Relaxed crystal structures

CeBeSi2 (Cmcm), relaxed in r2SCAN:
{"group": "Cmcm", "cell": {"a": 4.051, "b": 17.021, "c": 3.971}, "sites": [["Ce", "4c", 0, 0.1055, 0.25], ["Be", "4c", 0, 0.7505, 0.25], ["Si", "4c", 0, 0.4638, 0.25], ["Si", "4c", 0, 0.3203, 0.25]]}
